Relaxed surfaces of Mg13InTe7Se7 (R3)

Miller indices refer to the conventional cell with roughly a = 11.6 Å, c = 42.5 Å. A slab's termination, or an adsorbate's site, needn't be the most stable one. Unless it was free, the lattice is the bulk crystal's, which may come from another functional.

A (10-11) slab (4 In, 52 Mg, 28 Se and 28 Te atoms), relaxed in r2SCAN with the first 64 atoms held:
112
Lattice="11.7043 0 0 -5.8522 14.6636 0 0 0 33.9822" pbc="T T F"
Se 0.827 3.393 11.43
Mg -1.664 4.187 11.755
Te -2.495 14.517 11.757
Mg 0.811 0.868 12.097
Se 0 10.909 12.124
Mg -2.492 11.784 12.328
Te 2.549 7.26 12.456
In 0 8.358 12.728
Se 5.016 3.821 12.81
Mg 2.485 4.515 13.138
Te 7.51 0.188 13.168
Se 3.846 11.19 13.177
Mg 5.017 1.307 13.407
Mg 1.593 12.143 13.845
Te 6.68 7.676 13.897
Mg 4.18 8.87 14.107
Se 9.206 4.06 14.246
Mg 6.704 4.94 14.531
Te 0 0.235 14.652
Mg 9.272 1.515 14.83
Se -2.866 11.581 14.828
Te -0.826 7.947 15.36
In 5.852 11.793 15.387
Mg -3.354 9.2 15.499
Se 1.671 4.39 15.641
Mg -0.82 5.179 15.943
Te 4.196 0.88 15.991
Mg 1.622 1.839 16.197
Se 0.958 11.997 16.396
Mg -1.518 12.819 16.587
Te 3.361 8.339 16.701
Mg 0.887 9.506 16.949
Se 5.852 4.84 17.034
Mg 3.337 5.604 17.334
Te 8.349 1.215 17.408
Mg 5.852 2.34 17.626
Te 7.516 8.67 18.096
Se 4.873 12.382 18.21
Mg 2.47 13.199 18.19
Mg 5.026 9.867 18.318
Se -1.671 5.156 18.447
Te 0.837 1.527 18.826
Mg 7.515 5.944 18.77
Mg 10.031 2.641 19.042
Se -2.514 12.618 19.019
Te 0 9.011 19.518
Mg -4.953 13.484 19.507
Mg -2.51 10.154 19.684
Se 2.508 5.49 19.857
Te 5.012 1.876 20.199
Mg 0 6.284 20.164
Mg 2.508 2.975 20.45
Se 1.556 13.001 20.634
Mg -0.951 13.805 20.749
Te 4.129 9.265 20.927
Mg 1.623 10.508 21.179
Se 6.68 5.729 21.294
Te 9.209 2.189 21.62
Mg 4.188 6.523 21.619
Mg 6.663 3.203 21.96
Se 5.852 13.245 21.988
Mg 3.36 14.119 22.192
Te -3.303 9.595 22.32
In 5.852 10.694 22.592
Se 0.22 2.477 7.241
Te -3.058 13.354 7.158
Mg 0.76 0.154 7.936
Te 1.76 6.286 7.953
Se -0.827 9.964 8.124
Te 0.974 13.814 8.598
Mg -2.925 11.148 8.688
Se 4.195 2.731 8.787
Mg -0.356 7.649 8.767
Mg 10.187 2.182 8.885
Mg 1.865 3.686 8.862
Mg 4.324 0.222 8.986
Te 5.999 6.677 9.345
Se 3.313 10.225 9.278
Mg 0.969 11.19 9.466
Mg 3.453 7.715 9.581
Se 8.309 3.069 10.24
Mg 5.739 4.084 10.209
Te 4.983 14.285 10.21
Mg 8.072 0.473 10.525
Se 7.416 10.67 10.836
Mg 4.871 11.433 10.775
Te -1.767 6.94 11.096
Mg 7.34 8.098 11.177
Se -0.833 6.035 22.627
Mg 8.375 6.86 22.901
Te 1.641 2.466 23.056
Se -1.745 13.504 23.235
Mg -0.872 3.554 23.424
Mg -4.102 14.359 23.574
Mg 1.034 7.317 23.692
Te 0.859 10.002 23.858
Se 3.371 6.326 24.108
Mg -1.741 11.123 24.106
Mg 3.63 3.779 24.275
Te 5.944 2.547 24.619
Se 2.62 13.962 24.672
Mg 2.835 11.544 24.917
Mg 5.434 7.503 25.071
Se 7.73 6.709 25.371
Mg 10.408 0.575 25.634
Mg 7.84 4.212 25.552
Te 5.095 10.176 25.59
Se -4.844 14.295 26.038
Te 10.313 3.27 26.131
In -1.419 14.124 26.23
Mg -4.521 11.86 26.362
Te -2.05 11.05 26.818

A (10-11) slab (4 In, 52 Mg, 28 Se and 28 Te atoms), relaxed in r2SCAN with the first 64 atoms held:
112
Lattice="11.7043 0 0 -5.8522 14.6636 0 0 0 33.9822" pbc="T T F"
Se 0.827 3.393 11.43
Mg -1.664 4.187 11.755
Te -2.495 14.517 11.757
Mg 0.811 0.868 12.097
Se 0 10.909 12.124
Mg -2.492 11.784 12.328
Te 2.549 7.26 12.456
In 0 8.358 12.728
Se 5.016 3.821 12.81
Mg 2.485 4.515 13.138
Te 7.51 0.188 13.168
Se 3.846 11.19 13.177
Mg 5.017 1.307 13.407
Mg 1.593 12.143 13.845
Te 6.68 7.676 13.897
Mg 4.18 8.87 14.107
Se 9.206 4.06 14.246
Mg 6.704 4.94 14.531
Te 0 0.235 14.652
Mg 9.272 1.515 14.83
Se -2.866 11.581 14.828
Te -0.826 7.947 15.36
In 5.852 11.793 15.387
Mg -3.354 9.2 15.499
Se 1.671 4.39 15.641
Mg -0.82 5.179 15.943
Te 4.196 0.88 15.991
Mg 1.622 1.839 16.197
Se 0.958 11.997 16.396
Mg -1.518 12.819 16.587
Te 3.361 8.339 16.701
Mg 0.887 9.506 16.949
Se 5.852 4.84 17.034
Mg 3.337 5.604 17.334
Te 8.349 1.215 17.408
Mg 5.852 2.34 17.626
Te 7.516 8.67 18.096
Se 4.873 12.382 18.21
Mg 2.47 13.199 18.19
Mg 5.026 9.867 18.318
Se -1.671 5.156 18.447
Te 0.837 1.527 18.826
Mg 7.515 5.944 18.77
Mg 10.031 2.641 19.042
Se -2.514 12.618 19.019
Te 0 9.011 19.518
Mg -4.953 13.484 19.507
Mg -2.51 10.154 19.684
Se 2.508 5.49 19.857
Te 5.012 1.876 20.199
Mg 0 6.284 20.164
Mg 2.508 2.975 20.45
Se 1.556 13.001 20.634
Mg -0.951 13.805 20.749
Te 4.129 9.265 20.927
Mg 1.623 10.508 21.179
Se 6.68 5.729 21.294
Te 9.209 2.189 21.62
Mg 4.188 6.523 21.619
Mg 6.663 3.203 21.96
Se 5.852 13.245 21.988
Mg 3.36 14.119 22.192
Te -3.303 9.595 22.32
In 5.852 10.694 22.592
Se 0.23 2.485 7.241
Te -3.048 13.355 7.152
Mg 0.774 0.162 7.937
Te 1.776 6.292 7.961
Se -0.806 9.971 8.103
Te 0.982 13.816 8.589
Mg -2.908 11.144 8.679
Se 4.188 2.726 8.824
Mg -0.35 7.657 8.766
Mg 10.198 2.189 8.887
Mg 1.854 3.691 8.882
Mg 4.326 0.208 9
Te 6.001 6.678 9.339
Se 3.3 10.223 9.371
Mg 0.952 11.202 9.489
Mg 3.456 7.7 9.629
Se 8.312 3.074 10.225
Mg 5.746 4.094 10.238
Te 4.987 14.29 10.196
Mg 8.067 0.483 10.531
Se 7.434 10.661 10.823
Mg 4.917 11.458 10.784
Te -1.759 6.94 11.079
Mg 7.344 8.083 11.191
Se -0.834 6.052 22.624
Mg 8.349 6.869 22.935
Te 1.665 2.469 23.066
Se -1.725 13.513 23.199
Mg -0.856 3.56 23.43
Mg -4.081 14.324 23.578
Mg 1.036 7.353 23.721
Te 0.968 10.042 23.862
Se 3.401 6.389 24.098
Mg -1.672 11.142 24.084
Mg 3.654 3.838 24.281
Te 5.93 2.516 24.591
Se 2.706 13.756 24.632
Mg 3.248 11.339 24.892
Mg 5.354 7.732 25.269
Se 7.626 6.725 25.356
Mg 7.784 4.226 25.545
Mg 10.376 0.498 25.621
Se -4.922 14.078 25.981
Te 10.256 3.215 26.1
Mg 6.911 11.576 26.337
In -1.708 13.993 26.413
Te 4.704 9.94 26.725
Te -2.218 10.954 26.736

A (10-11) slab (4 In, 52 Mg, 28 Se and 28 Te atoms), relaxed in r2SCAN with the first 64 atoms held:
112
Lattice="11.7043 0 0 -5.8522 14.6636 0 0 0 34.0683" pbc="T T F"
Mg 4.179 12.634 11.384
Mg 6.752 8.813 11.849
Te 0 4.339 11.86
Mg 9.194 5.483 12.025
Se 2.508 0.818 12.198
Mg 0 1.613 12.505
Te -0.84 11.869 12.541
Mg -3.344 12.967 12.792
Se 1.556 8.33 12.975
Mg -0.951 9.134 13.091
Te 4.129 4.594 13.269
Mg 1.623 5.837 13.521
Se 6.68 1.058 13.636
Mg 4.188 1.852 13.96
Te 3.357 12.182 13.962
Se 5.852 8.574 14.329
Mg 0.811 13.196 14.302
Mg 3.36 9.448 14.533
Te 8.401 4.924 14.662
In 5.852 6.022 14.933
Se 10.868 1.485 15.015
Mg 8.337 2.179 15.343
Se -2.006 8.854 15.382
Te -4.194 12.516 15.373
Mg 5.017 13.635 15.612
Mg 7.445 9.807 16.05
Te 0.828 5.34 16.102
Mg -1.673 6.535 16.312
Se 3.354 1.725 16.452
Mg 0.852 2.604 16.736
Te 0 12.563 16.857
Se 2.986 9.245 17.034
Mg -2.433 13.843 17.035
Te 5.026 5.612 17.565
In 0 9.457 17.592
Mg 2.499 6.864 17.704
Se 7.523 2.055 17.846
Mg 5.032 2.843 18.148
Te 4.196 13.208 18.197
Mg 1.622 14.167 18.402
Se 6.81 9.662 18.601
Mg 4.334 10.484 18.792
Te 9.213 6.004 18.906
Se 0 2.505 19.239
Mg 6.739 7.171 19.154
Mg 9.189 3.268 19.539
Te -3.356 13.543 19.613
Mg 0 0.004 19.831
Te 1.663 6.334 20.301
Se -0.98 10.046 20.415
Mg -3.383 10.863 20.395
Mg -0.826 7.532 20.523
Se 4.181 2.82 20.652
Mg 1.663 3.608 20.975
Te 0.837 13.855 21.031
Mg 4.179 0.306 21.248
Se 3.338 10.283 21.224
Te 5.852 6.675 21.723
Mg 0.9 11.148 21.712
Mg 3.342 7.818 21.889
Se 8.36 3.154 22.062
Mg 5.852 3.949 22.369
Te 5.012 14.204 22.404
Mg 8.361 0.639 22.655
Te -0.541 3.477 7.381
Se 8.036 6.961 7.357
Te -1.636 10.968 7.969
Se 1.768 0.034 8.178
Te 3.783 4.457 8.246
Mg 8.925 4.719 8.18
In 5.739 6.486 8.295
Mg -3.786 12.286 8.808
Mg -0.338 1.195 8.853
Se 0.596 7.527 8.856
Mg -1.783 8.432 8.989
Mg 0.948 5.096 9.117
Se 5.927 0.167 9.452
Te 2.665 11.297 9.53
Mg 3.548 0.69 9.809
Mg 0.091 12.263 9.797
Te 7.477 4.001 10.427
Mg 2.205 8.748 10.399
Se 4.866 7.659 10.465
Mg 4.885 5.045 10.732
Se 10.013 0.531 10.921
Mg 7.463 1.213 11.119
Te 6.691 11.504 11.145
Se -2.589 7.951 11.446
Se 7.423 10.559 22.791
Mg 4.96 11.464 22.957
Te -1.594 7.034 23.165
Se 0.803 3.308 23.372
Mg 7.58 8.055 23.48
Mg -2.123 11.678 23.526
Mg -1.641 4.337 23.698
Te -2.535 14.394 23.857
Se 0.136 10.814 24.19
Mg 0.748 0.84 24.355
Mg 2.605 4.626 24.528
Te 2.397 7.317 24.566
Se 5.008 3.708 24.836
Mg 5.223 1.188 25.05
Mg 2.015 12.13 25.165
Se 4.298 11.241 25.412
Te 7.7 0.21 25.458
Mg 4.461 8.762 25.585
Mg 6.988 5.142 25.774
In -0.447 8.206 25.753
Se 9.247 4.202 26.114
Te 6.905 7.801 26.19
Mg 9.809 1.816 26.511
Te 0.49 0.881 27.01

A (10-17) slab (4 In, 52 Mg, 28 Se and 28 Te atoms), relaxed in r2SCAN with the first 42 atoms held:
112
Lattice="11.7043 0 0 -5.8522 27.6222 0 0 0 24.6577" pbc="T T F"
Se 1.556 2.519 10.337
Mg 4.188 17.631 10.417
Te 4.196 9.662 10.508
Mg 3.36 4.415 10.629
Mg 5.852 11.851 10.609
Se 6.68 16.843 10.757
Te -2.491 24.069 10.913
Mg -0.826 26.294 10.954
Se 5.852 3.657 11.111
Mg -3.368 18.848 11.151
Te 8.349 10.909 11.26
Mg 7.445 5.749 11.434
Mg -1.673 13.074 11.386
Se -0.837 18.128 11.417
Se 9.698 4.605 11.647
Te 1.663 25.297 11.654
Mg 3.342 27.47 11.705
Mg 0.852 20.14 11.822
Te 0.837 12.14 12.03
Mg 2.508 14.313 12.133
Se 3.354 19.321 12.252
Te 5.852 26.551 12.406
Mg 1.623 1.164 12.499
Se 2.986 6.058 12.524
Mg 5.032 21.316 12.64
Te 5.012 13.365 12.742
In 0 6.605 12.764
Mg 4.334 8.181 12.87
Mg 6.663 15.551 13.027
Se -4.181 20.548 12.992
Te 4.129 0.114 13.21
Se 6.81 7.469 13.324
Mg -2.515 22.607 13.31
In 5.852 2.302 13.356
Te -2.495 14.599 13.513
Mg -0.835 16.794 13.63
Se 0 21.858 13.645
Mg 8.322 9.591 13.721
Te 8.401 1.339 13.95
Mg 10.032 3.645 13.955
Mg 1.663 23.87 14.073
Te 1.658 15.841 14.262
Te -0.24 17.822 6.872
Te -0.826 4.161 7.133
In -0.186 25.232 7.27
Se 2.58 25.24 7.301
Mg 1.59 19.468 7.74
Te 4.258 18.738 7.799
Se 1.87 12.024 7.862
Se -5.024 26.495 8.025
Mg 4.202 27.005 8.042
Te 3.482 5.481 8.069
Mg 0.79 5.972 8.163
Se 6.063 13.198 8.415
Te -3.192 19.903 8.412
Mg 3.648 13.68 8.484
In 5.92 20.705 8.739
Se 4.889 0.122 8.811
Mg 2.346 0.731 8.777
Te 7.561 6.786 8.853
Mg 4.975 7.524 8.989
Mg -1.746 22.08 9.225
Se -1.633 14.551 9.262
Mg 7.542 14.954 9.323
Mg -0.207 16.766 9.325
Mg 0.666 13.533 9.358
Te 0.932 21.597 9.353
Mg 2.526 23.886 9.417
Se 9.08 1.19 9.539
Mg 6.634 1.83 9.531
Mg 10.699 3.318 9.642
Mg 9.153 8.696 9.829
Se 2.386 15.58 9.845
Mg 1.654 10.389 9.853
Te 0.104 8.071 9.962
Te 5.036 22.874 10.199
Mg -4.949 25.145 10.167
Se -1.023 8.971 14.144
Se 3.304 9.997 14.309
Se 4.091 22.975 14.315
Mg 0.797 10.631 14.382
Mg 5.818 24.844 14.536
Mg 3.467 18.046 14.646
Se -3.346 24.45 14.738
Te 0.939 2.663 14.781
Mg 2.71 5.153 14.924
Mg 5.069 11.784 15.141
Mg 7.049 5.771 15.192
Te 5.986 17.197 15.157
Mg -2.305 12.496 15.37
Mg -4.097 19.475 15.437
Te 5.139 3.825 15.584
Se 7.433 10.992 15.617
Mg 0.24 20.194 15.589
Mg -1.538 26.118 15.645
Mg -0.462 7.096 15.784
Te -1.627 18.308 15.838
Mg 2.765 26.826 15.78
Se 0.859 25.265 16.013
Mg 1.926 13.603 16.096
Te 9.413 5.111 16.263
Se -0.011 12.043 16.324
Mg 1.114 0.322 16.377
Mg 4.456 21.554 16.445
Se 5.093 26.202 16.583
Mg 2.818 9.86 16.789
Te 2.593 19.636 16.781
Te 2.01 7.11 16.971
Mg -4.148 24.445 17.184
Se 3.726 12.261 17.258
Te 6.956 21.665 17.414
Se -2.955 26.712 17.669

A (10-14) slab (4 In, 52 Mg, 28 Se and 28 Te atoms), relaxed in r2SCAN with the first 46 atoms held:
112
Lattice="11.7043 0 0 0 19.6535 0 0 0 28.9977" pbc="T T F"
Mg 5.026 5.604 11.97
Mg 5.017 15.388 12.019
Mg 10.753 10.23 12.097
Mg 10.884 0.357 12.269
Te 7.516 4.457 12.379
Se 1.556 9.476 12.4
Te 7.51 14.301 12.374
Se 1.671 19.177 12.404
Mg 9.194 6.537 13.008
Mg 9.272 16.283 13.145
Mg 3.36 11.226 13.187
Mg 3.337 1.423 13.259
Se 5.852 0.611 13.382
Te 0 5.465 13.438
Se 5.852 10.367 13.449
Te 0 15.086 13.633
Mg 1.623 7.594 14.124
Se 9.698 11.138 14.219
Mg 1.622 17.248 14.165
Mg 7.515 2.437 14.33
Mg 7.445 12.298 14.318
Se 10.033 1.593 14.446
Te 4.129 6.393 14.529
Te 4.196 16.316 14.468
Mg 5.852 18.399 15.149
In 5.852 8.464 15.252
Mg 0 3.431 15.365
Se 2.508 2.59 15.498
Se 2.986 12.305 15.451
Te 8.349 17.317 15.525
Te 8.401 7.377 15.568
In 0 12.769 15.828
Mg 10.032 9.598 16.187
Mg 10.031 19.371 16.223
Mg 4.334 14.259 16.351
Mg 4.188 4.368 16.504
Se 6.68 3.518 16.621
Te 0.828 8.46 16.606
Se 6.81 13.452 16.598
Te 0.837 18.299 16.595
Mg 2.499 10.582 17.226
Mg 2.508 0.712 17.274
Mg 8.337 5.345 17.535
Mg 8.322 15.392 17.547
Se 10.868 4.58 17.6
Te 5.012 19.29 17.608
Te 9.862 18.707 7.077
Te 2.549 0.217 7.893
Te 2.529 10.006 7.944
Se 8.341 5.373 8.238
In 5.585 5.525 8.243
In 11.583 0.684 8.31
Se 8.442 15.47 8.292
Mg 7.485 17.745 8.782
Te 7.108 11.082 8.93
Te 6.798 1.132 9.012
Mg 4.515 11.52 8.954
Mg 10.447 16.808 9.078
Mg 4.21 1.94 9.197
Se 0.774 6.428 9.231
Mg 10.004 6.843 9.382
Se 1.136 16.196 9.443
Mg 8.248 3.411 9.826
Mg 8.189 13.476 9.794
Mg 2.495 8.129 10.01
Mg 1.497 11.268 10.037
Mg 2.656 18.084 10.157
Te 10.852 2.429 10.345
Te 10.793 12.331 10.257
Se 5.206 17.364 10.331
Se 4.998 7.535 10.373
Mg 0.869 4.6 10.922
Mg 6.746 9.365 11.08
Te 3.442 13.109 11.101
Mg 0.797 14.379 11.104
Te 3.369 3.456 11.305
Se 9.169 8.368 11.262
Se 9.236 18.176 11.327
Mg 6.76 19.184 11.334
Te 5.057 9.472 17.751
Se 10.699 14.743 18.023
Mg 0.858 6.316 18.524
Se 3.364 15.348 18.466
Mg 6.683 1.705 18.556
Mg 6.626 11.757 18.574
Mg 0.904 16.307 18.589
Te 9.296 0.718 18.705
Se 3.365 5.472 18.661
Te 9.109 10.466 18.739
Mg 11.052 12.387 18.743
Mg 5.035 17.246 19.337
Mg 10.937 2.831 19.682
Se 7.574 6.439 19.716
Mg 5.055 7.304 19.687
Se 7.542 16.526 19.73
Te 1.669 11.455 19.822
Te 1.788 1.461 19.894
Mg 9.564 8.021 19.989
Mg 9.685 17.98 19.992
Mg 3.508 13.43 20.097
Mg 3.63 3.473 20.209
Se 0.114 7.341 20.706
Se 0.176 17.146 20.887
Mg 2.082 8.862 20.974
Te 5.958 2.521 21.096
Mg 2.207 18.578 21.105
Mg 7.991 4.351 21.239
Te 5.864 12.706 21.163
Mg 6.025 15.404 21.44
Se 4.301 8.343 21.744
Se 4.315 17.293 21.76
Te 10.376 3.737 22.113

A (02-21) slab (6 In, 78 Mg, 42 Se and 42 Te atoms), relaxed in r2SCAN with the first 73 atoms held:
168
Lattice="11.7043 0 0 -5.8522 28.7373 0 0 0 29.3083" pbc="T T F"
Te 7.51 13.286 11.464
Mg -1.664 17.527 11.51
Se 0 2.556 11.658
Mg 2.499 7.178 11.713
Te -1.723 20.341 11.802
Se 2.986 9.644 11.901
Mg 0.9 24.79 11.916
Mg 5.017 14.255 12.072
Mg 9.189 3.17 12.203
Te 0.837 27.567 12.205
Se 5.016 16.821 12.374
Te 9.213 5.957 12.547
In 0 9.651 12.498
Mg -4.229 21.421 12.465
Se -4.296 23.95 12.808
Mg -1.673 28.538 12.791
Te 0 12.821 12.874
Mg 2.485 17.36 12.921
Se 4.181 2.367 13.094
Mg 6.739 6.968 13.18
Te 2.549 20.172 13.223
Mg 4.901 24.665 13.192
Se 6.81 9.497 13.516
Mg -2.433 13.962 13.48
Te 5.012 27.423 13.614
Mg 1.663 2.997 13.668
Se -2.498 16.553 13.806
In 0 21.111 13.855
Te 1.663 5.788 13.971
Mg 4.334 10.204 13.977
Se 0 23.714 14.164
Mg 2.508 28.368 14.227
Te 4.196 12.967 14.353
Mg 6.704 17.281 14.375
Se 8.36 2.197 14.533
Mg -0.826 6.837 14.59
Te 6.68 20.069 14.719
Mg -2.492 24.466 14.655
Mg 1.622 13.797 14.875
Mg 5.852 2.838 15.094
Te -2.495 27.229 15.057
Se 1.671 16.384 15.229
Se 3.846 23.617 15.249
Mg 4.18 21.119 15.326
Te 5.852 5.62 15.424
Se -0.98 9.236 15.351
Mg 8.322 10.01 15.614
Mg -5.041 28.065 15.724
Te 8.349 12.796 15.799
Mg -0.82 17.021 15.783
Se 0.827 1.928 15.965
Mg 3.342 6.637 15.972
Se 3.338 9.18 16.193
Te -0.826 19.821 16.186
Mg 1.593 24.282 16.203
Mg 5.852 13.777 16.389
Mg 10.04 2.563 16.542
Te 1.658 27.059 16.497
Se 5.852 16.329 16.691
Mg -3.354 20.95 16.746
Te 9.981 5.376 16.835
Mg 0.9 9.825 16.949
Se -2.866 23.417 16.934
Mg -0.835 28.028 17.105
Te 0.837 12.602 17.238
Mg 3.337 16.943 17.236
Se 5.016 1.857 17.407
Mg 7.475 6.457 17.498
In 5.852 23.424 17.531
Te 3.361 19.73 17.58
Se 7.408 8.985 17.841
Mg -1.673 13.574 17.824
Te 5.852 26.594 17.907
Te 6.647 13.653 6.862
Te -2.423 21.12 7.219
In -0.988 25.32 7.279
Se 10.873 3.079 7.445
Te -0.001 28.124 7.579
Se 1.718 10.535 7.798
Te 8.322 6.284 7.875
Mg 4.63 14.859 7.993
Se 4.212 17.358 8.158
Te -0.774 14.238 8.323
Mg -4.538 22.342 8.371
Mg 8.788 3.577 8.502
Mg -0.431 11.625 8.559
Te 1.705 20.796 8.641
Se -4.864 24.73 8.599
Mg 3.702 0.489 8.741
Mg 0.49 8.722 8.802
Mg -3.502 19.266 8.751
Se 3.329 2.928 8.884
Mg 8.223 14.398 8.866
Se 5.975 10.033 9.024
Te 4.236 28.065 8.996
Mg 0.813 3.338 9.237
In 6.281 7.525 9.167
Mg 2.073 18.148 9.153
Mg -0.753 21.772 9.414
Mg 4.631 25.49 9.527
Mg 3.525 10.773 9.63
Te 0.85 6.266 9.676
Se 8.225 17.019 9.75
Mg 1.66 28.675 9.721
Se -1.805 9.732 9.778
Mg 9.9 7.051 10.075
Te 3.317 13.541 10.05
Mg 5.737 17.664 10.11
Se -0.879 24.207 10.149
Te 5.96 20.587 10.23
Se 7.451 2.512 10.399
Mg 0.726 14.349 10.605
Mg -3.287 25.034 10.603
Mg 4.967 3.257 10.749
Mg 3.245 21.513 10.75
Te -3.391 27.805 10.771
Mg 7.529 10.542 11.032
Se 0.807 16.935 11.049
Mg 11.563 0.027 11.199
Te 5.016 6.067 11.169
Se 3.332 24.039 11.231
Mg 2.522 2.371 17.918
Mg 4.983 9.722 18.056
Se -1.67 16.177 18.102
Mg 0.887 20.762 18.192
Te 2.666 5.249 18.329
Se 0.828 23.314 18.479
Mg 7.503 16.915 18.639
Mg 3.366 27.689 18.642
Se 9.128 1.576 18.713
Te 4.81 12.444 18.708
In 0.06 6.115 18.925
Te 7.424 19.695 19.069
Mg -1.663 24.05 19.087
Se 0.478 8.723 19.299
Mg 6.646 2.268 19.471
Mg 2.219 13.261 19.525
Se 2.474 15.862 19.452
Mg 0.251 17.109 19.533
Te -1.581 26.79 19.545
Mg -4.091 27.846 19.562
Te 6.918 5.133 19.902
Mg 4.558 6.397 19.967
Se 1.62 1.516 20.143
Mg 2.604 24.151 20.146
Mg 11.004 2.404 20.169
Mg 7.563 9.798 20.249
Te 9.065 12.242 20.162
Mg 6.746 13.581 20.228
Mg 6.542 22.163 20.247
Se 4.781 8.824 20.529
Mg -2.17 20.686 20.499
Mg 2.46 9.722 20.645
Mg 3.413 20.161 20.597
Te 0.312 19.585 20.668
Se 6.765 15.927 20.838
Mg -0.876 10.254 21.039
Mg 4.389 16.748 21.049
Se 4.215 22.514 21.051
Se -2.898 22.989 21.056
Te 2.784 26.653 21.128
Mg 0.402 27.988 21.134
Mg 8.899 6.402 21.321
Te -0.506 4.926 21.38
Se 5.992 1.567 21.695
Te 1.35 11.839 21.8
Se 8.97 8.762 22.044
Te 3.966 18.675 22.715
